Relaxed structures from a DFT study of these cases:
- the reaction Hf(OCH3)* + CH3OH(g) → Hf(OCH3)2* + H* (on O) at a top Hf atom (originally bonded to 5 O) on bare amorphous HfO2
- a top Hf atom (originally bonded to 5 O) carrying 1 OCH3 (the surface has 1 H on its O atoms) on bare amorphous HfO2
- a top Hf atom (originally bonded to 5 O) carrying 2 OCH3 (the surface has 2 H on its O atoms) on bare amorphous HfO2

They can include metastable forms and reference structures, such as a clean host or a free molecule. Learned potentials proposed many of the starting structures, and made any amorphous part.

A slab (C2H14Hf28O61), relaxed in r2SCAN+rVV10 with the first 49 atoms held:
105
Lattice="11.0452 0 0 -0.3012 10.8186 0 0 0 30" pbc="T T F"
H 3.936 6.808 6
O 4.147 7.473 6.655
H 0.503 1.544 7.021
H 2.618 3.776 7.005
O 1.034 0.885 7.479
O 1.971 3.436 7.627
H 6.892 8.544 7.691
O 1.544 9.102 7.87
O 9.528 8.735 8.066
Hf 3.057 7.979 8.209
H 4.377 10.627 8.22
O 2.018 6.307 8.3
O 4.565 9.685 8.312
O 6.901 8.257 8.61
Hf -0.088 9.996 8.559
O 10.165 4.413 8.75
Hf 2.333 1.742 8.914
O 4.261 1.958 8.916
Hf 1.026 4.792 8.981
H 6.879 6.044 8.958
O 9.872 0.572 9.287
O 6.962 5.309 9.578
O 7.571 2.533 9.751
Hf 8.725 8.243 9.782
O 1.72 0.124 9.932
Hf 5.617 9.168 10.042
O 1.548 3.061 10.13
Hf 8.717 4.309 10.109
O 3.958 7.954 10.117
Hf 5.618 2.347 10.356
O 9.403 6.454 10.389
O 10.53 9.066 10.431
O 5.564 0.263 10.567
Hf 8.797 1.012 10.78
O 7.66 9.826 10.836
O 0.983 5.385 10.872
O 5.046 4.194 10.951
O 6.887 7.56 10.973
O 9.74 2.813 11.216
Hf 6.206 5.764 11.69
O 1.466 8.172 11.661
Hf 0.733 10.249 11.7
Hf -0.152 6.857 11.828
Hf 0.517 3.438 11.92
O 7.726 4.499 11.956
O 4.279 2.079 12.061
O 6.846 1.814 12.203
Hf 3.387 7.977 12.179
O 5.192 9.052 12.168
O 9.918 0.154 12.288
O 0.949 1.472 12.34
O 4.163 6.141 12.33
O 2.809 10.229 12.548
Hf 5.161 0.314 12.64
O 10.33 5.049 12.625
Hf 7.356 8.724 12.73
Hf 3.987 3.953 12.808
O 9.376 8.07 12.796
O 2.039 4.041 13.154
O 6.752 6.897 13.412
Hf 7.507 3.132 13.593
O 5.8 4.423 13.633
O 6.687 10.455 13.561
O 0.466 9.843 13.709
Hf 10.732 1.032 13.993
O 0.446 6.908 13.953
O 2.989 8.169 14.25
O -0.077 3.105 14.257
O 8.752 1.653 14.382
O 4.519 0.162 14.542
Hf 10.431 5.162 14.613
O 3.85 2.807 14.706
O 8.414 4.724 14.699
Hf 10.168 8.539 14.698
Hf 2.334 10.167 14.699
O 7.941 8.67 14.903
O 1.531 1.119 14.976
O 6.366 2.51 15.144
O 3.556 5.27 15.109
Hf 1.911 3.155 15.203
Hf 7.592 6.533 15.182
Hf 7.654 10.793 15.251
O 9.679 10.438 15.416
Hf 2.22 6.693 15.462
Hf 5.187 4.256 15.739
O 9.578 6.805 15.679
O 0.995 5.012 15.785
O 0.944 8.702 15.962
Hf 5.013 1.299 16.203
O 6.276 5.822 16.368
O 6.616 0.216 16.64
O 3.316 0.051 16.695
H 2.631 0.587 17.129
O 2.136 2.706 17.114
O 4.861 3.007 17.225
O 2.893 7.1 17.19
C 0.651 8.995 17.346
H 0.122 9.949 17.409
H 2.803 3.075 17.703
H 0.025 8.201 17.762
H 1.577 9.047 17.911
H 4.609 6.828 18.283
C 3.681 7.407 18.304
H 3.936 8.472 18.306
H 3.138 7.174 19.225

A slab (C2H14Hf28O61), relaxed in r2SCAN+rVV10 with the first 49 atoms held:
105
Lattice="11.0452 0 0 -0.3012 10.8186 0 0 0 30" pbc="T T F"
H 3.936 6.808 6
O 4.147 7.473 6.655
H 0.503 1.544 7.021
H 2.618 3.776 7.005
O 1.034 0.885 7.479
O 1.971 3.436 7.627
H 6.892 8.544 7.691
O 1.544 9.102 7.87
O 9.528 8.735 8.066
Hf 3.057 7.979 8.209
H 4.377 10.627 8.22
O 2.018 6.307 8.3
O 4.565 9.685 8.312
O 6.901 8.257 8.61
Hf -0.088 9.996 8.559
O 10.165 4.413 8.75
Hf 2.333 1.742 8.914
O 4.261 1.958 8.916
Hf 1.026 4.792 8.981
H 6.879 6.044 8.958
O 9.872 0.572 9.287
O 6.962 5.309 9.578
O 7.571 2.533 9.751
Hf 8.725 8.243 9.782
O 1.72 0.124 9.932
Hf 5.617 9.168 10.042
O 1.548 3.061 10.13
Hf 8.717 4.309 10.109
O 3.958 7.954 10.117
Hf 5.618 2.347 10.356
O 9.403 6.454 10.389
O 10.53 9.066 10.431
O 5.564 0.263 10.567
Hf 8.797 1.012 10.78
O 7.66 9.826 10.836
O 0.983 5.385 10.872
O 5.046 4.194 10.951
O 6.887 7.56 10.973
O 9.74 2.813 11.216
Hf 6.206 5.764 11.69
O 1.466 8.172 11.661
Hf 0.733 10.249 11.7
Hf -0.152 6.857 11.828
Hf 0.517 3.438 11.92
O 7.726 4.499 11.956
O 4.279 2.079 12.061
O 6.846 1.814 12.203
Hf 3.387 7.977 12.179
O 5.192 9.052 12.168
O 9.925 0.163 12.29
O 4.165 6.129 12.327
O 0.96 1.479 12.358
O 2.824 10.21 12.508
Hf 5.143 0.298 12.603
O 10.325 5.049 12.614
Hf 7.354 8.718 12.731
Hf 3.977 3.959 12.792
O 9.375 8.075 12.793
O 2.03 4.046 13.163
O 6.743 6.884 13.417
Hf 7.484 3.105 13.627
O 6.688 10.451 13.55
O 5.777 4.39 13.653
O 0.472 9.865 13.736
O 0.438 6.909 13.941
Hf 10.74 1.027 14.009
O 10.955 3.116 14.251
O 3.003 8.169 14.255
O 8.746 1.647 14.395
O 4.523 0.213 14.48
Hf 10.407 5.17 14.597
O 3.817 2.782 14.734
O 8.395 4.722 14.687
Hf 10.172 8.539 14.698
Hf 2.357 10.176 14.796
O 7.929 8.658 14.899
O 1.522 1.16 15.039
O 3.554 5.247 15.058
O 6.363 2.518 15.245
Hf 1.894 3.179 15.168
Hf 7.567 6.52 15.191
Hf 7.646 10.771 15.245
Hf 2.222 6.696 15.443
O 9.667 10.428 15.422
Hf 5.158 4.193 15.702
O 9.552 6.797 15.669
O 0.967 5.035 15.777
O 0.929 8.635 15.975
Hf 4.923 1.062 16.239
O 6.245 5.744 16.352
O 6.592 0.09 16.635
O 3.104 10.682 16.618
O 2.2 3.122 17.183
O 2.906 7.023 17.188
O 4.723 2.896 17.311
C 0.657 8.901 17.372
H -0.108 9.679 17.445
H 3.739 2.998 17.524
H 1.788 3.83 17.686
H 1.565 9.26 17.85
H 0.308 7.987 17.857
H 3.869 8.622 18.051
C 3.674 7.56 18.23
H 4.629 7.029 18.298
H 3.142 7.453 19.181

A slab (C2H14Hf28O61), relaxed in r2SCAN+rVV10 with the first 49 atoms held:
105
Lattice="11.0452 0 0 -0.3012 10.8186 0 0 0 30" pbc="T T F"
H 3.936 6.808 6
O 4.147 7.473 6.655
H 0.503 1.544 7.021
H 2.618 3.776 7.005
O 1.034 0.885 7.479
O 1.971 3.436 7.627
H 6.892 8.544 7.691
O 1.544 9.102 7.87
O 9.528 8.735 8.066
Hf 3.057 7.979 8.209
H 4.377 10.627 8.22
O 2.018 6.307 8.3
O 4.565 9.685 8.312
O 6.901 8.257 8.61
Hf -0.088 9.996 8.559
O 10.165 4.413 8.75
Hf 2.333 1.742 8.914
O 4.261 1.958 8.916
Hf 1.026 4.792 8.981
H 6.879 6.044 8.958
O 9.872 0.572 9.287
O 6.962 5.309 9.578
O 7.571 2.533 9.751
Hf 8.725 8.243 9.782
O 1.72 0.124 9.932
Hf 5.617 9.168 10.042
O 1.548 3.061 10.13
Hf 8.717 4.309 10.109
O 3.958 7.954 10.117
Hf 5.618 2.347 10.356
O 9.403 6.454 10.389
O 10.53 9.066 10.431
O 5.564 0.263 10.567
Hf 8.797 1.012 10.78
O 7.66 9.826 10.836
O 0.983 5.385 10.872
O 5.046 4.194 10.951
O 6.887 7.56 10.973
O 9.74 2.813 11.216
Hf 6.206 5.764 11.69
O 1.466 8.172 11.661
Hf 0.733 10.249 11.7
Hf -0.152 6.857 11.828
Hf 0.517 3.438 11.92
O 7.726 4.499 11.956
O 4.279 2.079 12.061
O 6.846 1.814 12.203
Hf 3.387 7.977 12.179
O 5.192 9.052 12.168
O 9.926 0.163 12.29
O 4.166 6.13 12.328
O 0.961 1.48 12.359
O 2.825 10.212 12.508
Hf 5.141 0.297 12.603
O 10.325 5.05 12.614
Hf 7.354 8.719 12.731
Hf 3.976 3.957 12.792
O 9.375 8.075 12.793
O 2.029 4.052 13.162
O 6.742 6.885 13.417
Hf 7.483 3.104 13.626
O 6.686 10.45 13.552
O 5.777 4.393 13.653
O 0.472 9.866 13.736
O 0.438 6.91 13.941
Hf 10.741 1.028 14.009
O 10.956 3.117 14.251
O 3.003 8.171 14.256
O 8.747 1.648 14.394
O 4.522 0.22 14.48
Hf 10.408 5.171 14.597
O 3.814 2.791 14.725
O 8.396 4.72 14.687
Hf 10.171 8.54 14.698
Hf 2.358 10.179 14.797
O 7.93 8.659 14.898
O 1.523 1.162 15.04
O 3.557 5.255 15.067
O 6.36 2.517 15.242
Hf 1.892 3.182 15.167
Hf 7.568 6.516 15.189
Hf 7.647 10.773 15.245
Hf 2.222 6.702 15.447
O 9.666 10.43 15.422
Hf 5.159 4.196 15.7
O 9.553 6.797 15.669
O 0.967 5.037 15.777
O 0.928 8.637 15.976
Hf 4.926 1.063 16.242
O 6.25 5.742 16.353
O 6.596 0.098 16.639
O 3.108 10.68 16.619
O 2.198 3.121 17.184
O 2.9 7.029 17.194
O 4.716 2.897 17.305
C 0.66 8.905 17.373
H -0.1 9.687 17.448
H 3.73 2.998 17.514
H 1.797 3.835 17.687
H 1.571 9.258 17.849
H 0.307 7.992 17.859
H 3.874 8.621 18.056
C 3.673 7.56 18.235
H 4.625 7.025 18.301
H 3.143 7.456 19.186
